Relaxed surfaces of NbWSe4 (Pmmn)

Miller indices refer to the conventional cell with roughly a = 3.4 Å, b = 12.9 Å, c = 5.8 Å. A slab's termination, or an adsorbate's site, needn't be the most stable one. Unless it was free, the lattice is the bulk crystal's, which may come from another functional.

A (010) slab (2 Nb, 8 Se and 2 W atoms), relaxed in r2SCAN+rVV10:
12
Lattice="3.3852 0 0 0 5.8594 0 0 0 24.6523" pbc="T T F"
Se 0.846 0.517 7.377
Se 2.539 3.397 7.455
W 0.846 2.387 9.081
Nb 2.539 5.438 9.078
Se 2.539 3.4 10.699
Se 0.846 0.513 10.772
Se 2.539 5.346 13.88
Se 0.846 2.46 13.953
Nb 0.846 0.422 15.575
W 2.539 3.472 15.571
Se 0.846 2.463 17.197
Se 2.539 5.343 17.275
